Relaxed structures from a DFT study of the etch step *Ga + *OH + HI(g) → *Ga-I + H2O(g) (HI turning OH into H2O, with its I going to Ga) on amorphous InGaZnO4 with 6.9 OH per nm²

They can include metastable forms and reference structures, such as a clean host or a free molecule. Learned potentials proposed many of the starting structures, and made any amorphous part.

A slab (Ga12H15IIn12O55Zn12), relaxed in r2SCAN+rVV10 with the first 49 atoms held:
107
Lattice="10.829 0 0 0.3179 10.7511 0 0 0 27.5" pbc="T T F"
H 6.159 1.301 6.038
H 9.985 6.903 6
O 6.706 1.677 6.732
H 1.831 8.44 6.737
O 10.09 6.826 6.95
O 8.868 9.608 7.05
H 6.772 5.285 7.134
O 2.513 8.651 7.381
H 3.297 10.146 7.561
Zn 3.717 7.121 7.902
Zn 6.086 3.032 8.03
O 6.423 4.947 7.963
O 2.601 5.678 8.016
In 7.698 0.346 8.124
Zn 0.766 6.134 8.088
Ga 9.493 8.29 8.071
O 3.888 10.652 8.162
O 5.386 7.717 8.442
O 4.489 2.702 9.114
O 0.259 7.92 9.051
O 1.716 3.176 9.243
Zn 1.709 9.127 9.236
Ga 4.83 9.322 9.173
O 7.258 2.042 9.269
In 2.622 1.39 9.402
H 9.552 5.044 9.396
O 10.501 5.272 9.447
O 6.345 10.305 9.376
O 8.415 7.617 9.45
In 3.377 4.463 9.578
In 6.727 6.307 9.645
O 9.246 10.389 9.787
O 0.994 0.127 9.881
O 3.435 8.629 10.243
In 5.629 1.426 10.6
O 8.09 4.944 10.619
O 4.987 5.459 10.582
Ga 10.218 0.599 10.681
O 9.913 2.411 10.734
Zn 8.079 2.971 10.749
In 10.23 7.105 10.838
In 7.68 9.351 10.783
In 0.573 3.853 10.89
O 3.678 0.929 11.12
O 2.184 5.177 11.183
Zn 4.381 7.154 11.381
O 6.287 7.765 11.385
O 6.467 2.804 11.964
Zn 2.419 8.977 11.968
O 0.567 8.506 11.877
O 6.582 0.076 11.966
O 1.54 2.361 12.116
O 10.396 5.537 12.214
Zn 5.671 4.576 12.295
Ga 8.673 4.979 12.434
O 8.77 8.322 12.426
O 9.961 0.348 12.519
Ga 2.894 1.189 12.86
O 3.301 7.315 12.905
Ga 7.127 7.548 13.098
Ga 10.274 9.34 13.071
O 8.905 3.304 13.206
O 7.179 5.717 13.215
In 2.308 5.425 13.278
O 3.051 10.104 13.326
In 10.752 2.18 13.442
In 6.538 1.263 13.588
O 4.254 4.591 13.66
O 4.45 1.638 13.871
Zn 4.103 8.608 14.149
O 6.005 8.495 14.208
O 1.634 1.339 14.449
O 0.952 4.057 14.531
Ga 4.716 3.224 14.767
O 1.323 6.573 14.824
O 10.819 9.626 14.808
O 7.463 0.035 15.015
O 6.589 2.93 15.022
Ga 8.39 3.339 15.007
Zn 1.89 10.298 15.171
H 1.855 7.276 15.257
O 8.4 7.874 15.346
O 9.742 2.108 15.442
Ga 7.096 9.174 15.543
O 9.091 4.902 15.608
Zn 9.246 0.308 15.732
Ga 0.194 5.338 15.744
O 2.881 8.679 15.708
In 1.492 2.553 16.095
Zn 10.299 8.405 16.189
O 3.607 3.113 16.271
Ga 8.484 6.404 16.492
H 3.283 8.656 16.583
H 3.732 3.86 16.88
O 10.314 6.68 16.926
O 1.384 0.66 17.001
O 0.911 4.253 17.208
O 6.4 9.092 17.218
O 9.901 9.993 17.331
H 0.631 0.415 17.555
H 6.076 9.929 17.559
O 7.126 6.327 17.654
H 6.829 7.244 17.785
H 0.346 4.233 17.986
I 4.096 6.133 18.018
H 9.182 9.882 17.959
H 2.476 6.062 18.142

A slab (Ga12H15IIn12O55Zn12), relaxed in r2SCAN+rVV10 with the first 49 atoms held:
107
Lattice="10.829 0 0 0.3179 10.7511 0 0 0 27.5" pbc="T T F"
H 6.159 1.301 6.038
H 9.985 6.903 6
O 6.706 1.677 6.732
H 1.831 8.44 6.737
O 10.09 6.826 6.95
O 8.868 9.608 7.05
H 6.772 5.285 7.134
O 2.513 8.651 7.381
H 3.297 10.146 7.561
Zn 3.717 7.121 7.902
Zn 6.086 3.032 8.03
O 6.423 4.947 7.963
O 2.601 5.678 8.016
In 7.698 0.346 8.124
Zn 0.766 6.134 8.088
Ga 9.493 8.29 8.071
O 3.888 10.652 8.162
O 5.386 7.717 8.442
O 4.489 2.702 9.114
O 0.259 7.92 9.051
O 1.716 3.176 9.243
Zn 1.709 9.127 9.236
Ga 4.83 9.322 9.173
O 7.258 2.042 9.269
In 2.622 1.39 9.402
H 9.552 5.044 9.396
O 10.501 5.272 9.447
O 6.345 10.305 9.376
O 8.415 7.617 9.45
In 3.377 4.463 9.578
In 6.727 6.307 9.645
O 9.246 10.389 9.787
O 0.994 0.127 9.881
O 3.435 8.629 10.243
In 5.629 1.426 10.6
O 8.09 4.944 10.619
O 4.987 5.459 10.582
Ga 10.218 0.599 10.681
O 9.913 2.411 10.734
Zn 8.079 2.971 10.749
In 10.23 7.105 10.838
In 7.68 9.351 10.783
In 0.573 3.853 10.89
O 3.678 0.929 11.12
O 2.184 5.177 11.183
Zn 4.381 7.154 11.381
O 6.287 7.765 11.385
O 6.467 2.804 11.964
Zn 2.419 8.977 11.968
O 0.58 8.466 11.909
O 6.619 0.098 11.96
O 1.541 2.328 12.068
O 10.366 5.483 12.206
Zn 5.68 4.606 12.274
O 8.792 8.318 12.415
O 9.975 0.324 12.513
Ga 8.662 4.899 12.52
Ga 2.917 1.175 12.852
O 3.324 7.334 12.913
Ga 7.149 7.551 13.082
Ga 10.298 9.322 13.105
O 7.158 5.718 13.203
In 2.273 5.486 13.264
O 3.062 10.102 13.314
In 10.787 2.147 13.397
O 8.812 3.199 13.358
In 6.658 1.339 13.544
O 4.222 4.612 13.595
O 4.523 1.628 13.824
Zn 4.151 8.638 14.141
O 6.058 8.572 14.143
O 1.747 1.391 14.433
O 1.02 4.139 14.498
Ga 4.533 3.225 14.68
O 1.336 6.698 14.822
O 10.863 9.669 14.828
O 7.519 0.186 15.055
O 6.502 3.034 15.115
Zn 1.956 10.334 15.178
Ga 8.627 3.357 15.276
O 9.189 5.092 15.297
H 1.911 7.349 15.282
O 8.442 8.03 15.338
O 10.037 2.1 15.416
Ga 7.1 9.293 15.494
Ga 0.247 5.437 15.716
O 2.981 8.718 15.73
Zn 9.314 0.369 15.815
H 6.474 2.658 16.02
In 1.406 2.571 16.092
Zn 10.338 8.453 16.232
O 3.572 3.16 16.263
Ga 8.478 6.46 16.358
H 3.465 8.809 16.559
H 3.689 3.93 16.832
O 10.27 6.711 16.928
O 1.469 0.67 16.986
O 6.101 9.203 17.004
O 0.909 4.318 17.163
O 6.965 6.203 17.262
H 6.545 7.061 17.418
O 10.043 10.046 17.369
H 0.728 0.389 17.541
H 6.114 10.006 17.533
I 8.108 2.823 17.911
H 0.338 4.329 17.94
H 9.426 10.036 18.105

A slab (Ga12H13IIn12O54Zn12), relaxed in r2SCAN+rVV10 with the first 49 atoms held:
104
Lattice="10.829 0 0 0.3179 10.7511 0 0 0 27.5" pbc="T T F"
H 6.159 1.301 6.038
H 9.985 6.903 6
O 6.706 1.677 6.732
H 1.831 8.44 6.737
O 10.09 6.826 6.95
O 8.868 9.608 7.05
H 6.772 5.285 7.134
O 2.513 8.651 7.381
H 3.297 10.146 7.561
Zn 3.717 7.121 7.902
Zn 6.086 3.032 8.03
O 6.423 4.947 7.963
O 2.601 5.678 8.016
In 7.698 0.346 8.124
Zn 0.766 6.134 8.088
Ga 9.493 8.29 8.071
O 3.888 10.652 8.162
O 5.386 7.717 8.442
O 4.489 2.702 9.114
O 0.259 7.92 9.051
O 1.716 3.176 9.243
Zn 1.709 9.127 9.236
Ga 4.83 9.322 9.173
O 7.258 2.042 9.269
In 2.622 1.39 9.402
H 9.552 5.044 9.396
O 10.501 5.272 9.447
O 6.345 10.305 9.376
O 8.415 7.617 9.45
In 3.377 4.463 9.578
In 6.727 6.307 9.645
O 9.246 10.389 9.787
O 0.994 0.127 9.881
O 3.435 8.629 10.243
In 5.629 1.426 10.6
O 8.09 4.944 10.619
O 4.987 5.459 10.582
Ga 10.218 0.599 10.681
O 9.913 2.411 10.734
Zn 8.079 2.971 10.749
In 10.23 7.105 10.838
In 7.68 9.351 10.783
In 0.573 3.853 10.89
O 3.678 0.929 11.12
O 2.184 5.177 11.183
Zn 4.381 7.154 11.381
O 6.287 7.765 11.385
O 6.467 2.804 11.964
Zn 2.419 8.977 11.968
O 0.558 8.509 11.885
O 6.57 0.071 11.962
O 1.549 2.361 12.113
O 10.399 5.537 12.209
Zn 5.675 4.576 12.29
Ga 8.679 4.981 12.437
O 9.975 0.343 12.524
O 8.756 8.318 12.464
Ga 2.904 1.188 12.865
O 3.308 7.316 12.907
Ga 7.099 7.545 13.081
Ga 10.269 9.339 13.094
O 8.91 3.293 13.185
O 7.182 5.719 13.215
In 2.316 5.422 13.276
O 3.062 10.102 13.323
In 10.766 2.181 13.44
In 6.556 1.264 13.584
O 4.272 4.602 13.663
O 4.464 1.648 13.877
O 6.007 8.47 14.231
Zn 4.095 8.61 14.163
O 1.643 1.328 14.447
O 0.981 4.054 14.519
Ga 4.747 3.234 14.765
O 1.317 6.585 14.805
O 10.807 9.592 14.84
O 7.862 10.728 14.91
O 6.618 2.929 15.022
Ga 8.417 3.357 14.99
Zn 1.883 10.288 15.179
H 1.838 7.289 15.253
O 9.757 2.121 15.441
O 9.14 4.947 15.507
O 8.327 7.924 15.636
Ga 7.04 9.226 15.569
Zn 9.267 0.313 15.727
Ga 0.22 5.353 15.732
O 2.859 8.656 15.715
In 1.518 2.555 16.087
O 3.63 3.191 16.271
Zn 10.262 8.425 16.292
Ga 8.499 6.343 16.564
H 3.299 8.741 16.571
H 3.677 3.981 16.822
O 1.395 0.672 16.997
O 10.323 6.66 16.964
O 0.994 4.287 17.166
O 9.958 10.069 17.37
H 0.631 0.434 17.54
O 7.126 5.927 17.629
I 5.737 9.776 17.657
H 0.572 4.372 18.025
H 9.257 10.014 18.026
H 7.262 5.108 18.112

A slab (Ga12H13IIn12O54Zn12), relaxed in r2SCAN+rVV10 with the first 49 atoms held:
104
Lattice="10.829 0 0 0.3179 10.7511 0 0 0 27.5" pbc="T T F"
H 6.16 1.3 6.04
H 9.98 6.9 6
O 6.71 1.68 6.73
H 1.83 8.44 6.74
O 10.09 6.83 6.95
O 8.87 9.61 7.05
H 6.77 5.29 7.13
O 2.51 8.65 7.38
H 3.3 10.15 7.56
Zn 3.72 7.12 7.9
Zn 6.09 3.03 8.03
O 6.42 4.95 7.96
O 2.6 5.68 8.02
In 7.7 0.35 8.12
Zn 0.77 6.13 8.09
Ga 9.49 8.29 8.07
O 3.89 10.65 8.16
O 5.39 7.72 8.44
O 0.26 7.92 9.05
O 4.49 2.7 9.11
O 1.72 3.18 9.24
Zn 1.71 9.13 9.24
Ga 4.83 9.32 9.17
O 7.26 2.04 9.27
In 2.62 1.39 9.4
H 9.55 5.04 9.4
O 10.5 5.27 9.45
O 8.42 7.62 9.45
O 6.35 10.31 9.38
In 3.38 4.46 9.58
In 6.73 6.31 9.65
O 9.25 10.39 9.79
O 0.99 0.13 9.88
O 3.44 8.63 10.24
In 5.63 1.43 10.6
O 8.09 4.94 10.62
O 4.99 5.46 10.58
Ga 10.22 0.6 10.68
O 9.91 2.41 10.73
Zn 8.08 2.97 10.75
In 10.23 7.1 10.84
In 7.68 9.35 10.78
In 0.57 3.85 10.89
O 3.68 0.93 11.12
O 2.18 5.18 11.18
Zn 4.38 7.15 11.38
O 6.29 7.77 11.38
O 6.47 2.8 11.96
Zn 2.42 8.98 11.97
O 0.564 8.503 11.885
O 6.575 0.07 11.967
O 1.545 2.359 12.111
O 10.397 5.532 12.212
Zn 5.676 4.572 12.289
Ga 8.678 4.973 12.442
O 9.977 0.344 12.524
O 8.762 8.32 12.455
Ga 2.904 1.192 12.864
O 3.309 7.316 12.906
Ga 7.11 7.544 13.078
Ga 10.276 9.338 13.088
O 8.906 3.286 13.19
O 7.18 5.718 13.211
In 2.313 5.422 13.274
O 3.061 10.105 13.324
In 10.764 2.181 13.443
In 6.555 1.267 13.583
O 4.269 4.6 13.66
O 4.462 1.65 13.874
O 6.008 8.477 14.219
Zn 4.096 8.613 14.157
O 1.645 1.335 14.448
O 0.983 4.055 14.519
Ga 4.747 3.235 14.766
O 1.315 6.587 14.805
O 10.812 9.604 14.833
O 7.513 0.005 14.963
O 6.615 2.928 15.013
Ga 8.413 3.351 15.002
Zn 1.886 10.293 15.177
H 1.843 7.285 15.254
O 9.757 2.118 15.444
O 9.139 4.942 15.496
O 8.361 7.914 15.54
Ga 7.064 9.207 15.548
Zn 9.267 0.313 15.737
Ga 0.217 5.35 15.732
O 2.868 8.662 15.715
In 1.517 2.559 16.091
O 3.633 3.167 16.271
Zn 10.28 8.415 16.266
Ga 8.493 6.346 16.523
H 3.301 8.74 16.574
H 3.746 3.89 16.898
O 1.406 0.669 16.996
O 10.312 6.661 16.952
O 0.975 4.281 17.173
O 9.961 10.046 17.361
H 0.65 0.428 17.548
O 7.143 5.827 17.566
I 5.82 9.49 17.743
H 6.638 6.581 17.889
H 0.507 4.338 18.011
H 9.274 9.991 18.032

A slab (Ga12H13IIn12O54Zn12), relaxed in r2SCAN+rVV10 with the first 49 atoms held:
104
Lattice="10.829 0 0 0.3179 10.7511 0 0 0 27.5" pbc="T T F"
H 6.159 1.301 6.038
H 9.985 6.903 6
O 6.706 1.677 6.732
H 1.831 8.44 6.737
O 10.09 6.826 6.95
O 8.868 9.608 7.05
H 6.772 5.285 7.134
O 2.513 8.651 7.381
H 3.297 10.146 7.561
Zn 3.717 7.121 7.902
Zn 6.086 3.032 8.03
O 6.423 4.947 7.963
O 2.601 5.678 8.016
In 7.698 0.346 8.124
Zn 0.766 6.134 8.088
Ga 9.493 8.29 8.071
O 3.888 10.652 8.162
O 5.386 7.717 8.442
O 4.489 2.702 9.114
O 0.259 7.92 9.051
O 1.716 3.176 9.243
Zn 1.709 9.127 9.236
Ga 4.83 9.322 9.173
O 7.258 2.042 9.269
In 2.622 1.39 9.402
H 9.552 5.044 9.396
O 10.501 5.272 9.447
O 6.345 10.305 9.376
O 8.415 7.617 9.45
In 3.377 4.463 9.578
In 6.727 6.307 9.645
O 9.246 10.389 9.787
O 0.994 0.127 9.881
O 3.435 8.629 10.243
In 5.629 1.426 10.6
O 8.09 4.944 10.619
O 4.987 5.459 10.582
Ga 10.218 0.599 10.681
O 9.913 2.411 10.734
Zn 8.079 2.971 10.749
In 10.23 7.105 10.838
In 7.68 9.351 10.783
In 0.573 3.853 10.89
O 3.678 0.929 11.12
O 2.184 5.177 11.183
Zn 4.381 7.154 11.381
O 6.287 7.765 11.385
O 6.467 2.804 11.964
Zn 2.419 8.977 11.968
O 0.558 8.507 11.887
O 6.581 0.074 11.969
O 1.541 2.358 12.116
O 10.402 5.539 12.21
Zn 5.675 4.574 12.289
Ga 8.682 4.979 12.438
O 9.966 0.34 12.525
O 8.758 8.316 12.475
Ga 2.896 1.19 12.867
O 3.301 7.32 12.902
Ga 7.096 7.538 13.068
Ga 10.277 9.337 13.1
O 8.908 3.292 13.185
O 7.185 5.714 13.213
In 2.314 5.433 13.278
O 3.051 10.107 13.322
In 10.755 2.177 13.442
In 6.545 1.263 13.593
O 4.269 4.613 13.661
O 4.452 1.656 13.883
O 6.004 8.443 14.202
Zn 4.095 8.613 14.164
O 1.624 1.329 14.453
O 0.981 4.07 14.518
Ga 4.744 3.248 14.764
O 1.337 6.603 14.832
O 10.786 9.599 14.855
O 7.452 0.016 15.021
O 6.612 2.941 15.007
Ga 8.408 3.374 14.992
Zn 1.888 10.289 15.2
H 1.865 7.287 15.298
O 9.737 2.131 15.445
O 9.132 4.994 15.444
Ga 6.918 9.239 15.604
Zn 9.225 0.322 15.728
Ga 0.219 5.369 15.728
O 2.913 8.694 15.745
O 8.263 7.994 15.785
In 1.513 2.568 16.086
O 3.632 3.179 16.275
Zn 10.229 8.457 16.33
Ga 8.487 6.345 16.549
H 3.465 8.837 16.527
H 3.729 3.935 16.865
O 5.655 9.488 16.878
O 1.428 0.692 17.015
O 10.296 6.669 16.961
O 0.956 4.29 17.167
H 5.603 10.406 17.161
O 9.999 10.118 17.386
H 0.65 0.449 17.536
H 0.502 4.353 18.012
I 6.638 5.482 17.996
H 9.347 10.076 18.091
